Relaxed structures: Ba0.5Pb0.5SnO3/BaSnO3 on Ba0.5Pb0.5SnO3(001)

Each layer is strained to the substrate's lattice, and an alloy is one ordered cell. In a superlattice, the layers' middles were held while the interfaces relaxed.

A superlattice of the two layers (Ba18O72Pb6Sn24), relaxed in r2SCAN:
120
Lattice="5.801 0 0 0 5.801 0 0 0 49.6156" pbc="T T T"
O 4.344 4.357 0.051
Ba 2.929 5.769 2.027
O 0.078 0.2 2.057
Pb 0.175 2.715 2.068
O 2.698 2.826 2.057
O 4.503 4.198 3.995
O 4.208 1.305 4.111
Sn 2.908 2.903 4.113
O 1.596 4.495 4.117
Sn 5.797 5.791 4.114
O 1.295 1.604 4.223
Ba 2.866 0.035 6.178
O 3.122 2.999 6.173
Pb 5.658 3.042 6.167
O 5.7 5.582 6.173
O 1.346 1.554 8.071
Sn 0 0 8.233
O 4.25 1.35 8.234
Sn 2.901 2.901 8.233
O 1.551 4.451 8.233
O 4.455 4.247 8.396
O 0.112 0.229 10.292
Pb 0.134 2.766 10.292
O 2.671 2.789 10.292
Ba 2.933 5.769 10.292
O 4.455 4.247 12.187
Sn 0 0 12.35
O 4.25 1.35 12.349
Sn 2.901 2.901 12.35
O 1.551 4.451 12.351
O 1.346 1.554 12.513
Ba 2.868 0.032 14.408
O 3.13 3.012 14.408
Pb 5.667 3.035 14.408
O 5.689 5.572 14.408
O 1.357 1.544 16.328
O 4.26 1.358 16.463
Sn 2.905 2.902 16.467
O 1.545 4.444 16.462
Sn 5.8 5.797 16.467
O 4.442 4.26 16.619
O 0.095 0.22 18.531
Pb 0.151 2.744 18.533
O 2.685 2.806 18.53
Ba 2.937 5.765 18.521
O 4.505 4.198 20.488
Sn 0.004 0.004 20.593
O 4.206 1.308 20.597
Sn 2.893 2.898 20.592
O 1.599 4.502 20.59
O 1.292 1.61 20.705
O 3.098 2.981 22.65
Pb 5.619 3.065 22.633
Ba 2.874 0.023 22.682
O 5.729 5.605 22.65
Sn 5.799 0.011 24.718
O 1.478 1.424 24.663
O 4.36 1.46 24.716
Sn 2.888 2.903 24.719
O 1.448 4.349 24.73
O 4.353 4.35 24.771
O 0.02 0.029 26.791
O 2.879 2.876 26.791
Ba 5.797 2.903 26.778
Ba 2.901 5.799 26.799
O 4.352 4.35 28.845
Sn 0.001 0.002 28.866
O 4.349 1.449 28.869
O 1.449 1.451 28.886
Sn 2.898 2.899 28.866
O 1.452 4.353 28.864
Ba 2.901 0 30.941
Ba 0 2.901 30.939
O 2.905 2.908 30.941
O 5.795 5.794 30.941
Sn 0 0 33.016
O 1.45 1.45 33.016
O 4.351 1.45 33.016
Sn 2.901 2.901 33.016
O 1.45 4.351 33.016
O 4.351 4.351 33.016
O 0 0 35.091
Ba 2.901 0 35.091
Ba 0 2.901 35.091
O 2.9 2.901 35.091
Sn 0 0 37.166
O 1.45 1.45 37.166
O 4.351 1.45 37.166
Sn 2.901 2.901 37.166
O 1.45 4.351 37.166
O 4.351 4.351 37.166
O 0 0 39.241
Ba 2.9 0 39.241
Ba 0 2.9 39.241
O 2.901 2.9 39.241
Sn 0.001 0 41.314
O 4.349 1.448 41.316
O 1.449 1.451 41.309
Sn 2.9 2.9 41.314
O 4.352 4.349 41.321
O 1.452 4.352 41.315
O 0.01 0.007 43.388
Ba 0 2.9 43.389
O 2.891 2.891 43.388
Ba 2.901 5.8 43.387
O 4.343 4.358 45.44
O 1.457 1.443 45.485
O 4.358 1.456 45.46
Sn 2.902 2.901 45.461
O 1.444 4.344 45.463
Sn 5.8 5.798 45.461
Ba 0.003 2.895 47.547
O 2.927 2.922 47.535
Ba 2.899 5.8 47.525
O 5.776 5.779 47.535
O 4.334 1.433 49.601
O 1.42 1.48 49.558
Sn 2.912 2.897 49.606
O 1.47 4.371 49.593
Sn 0.002 5.787 49.605
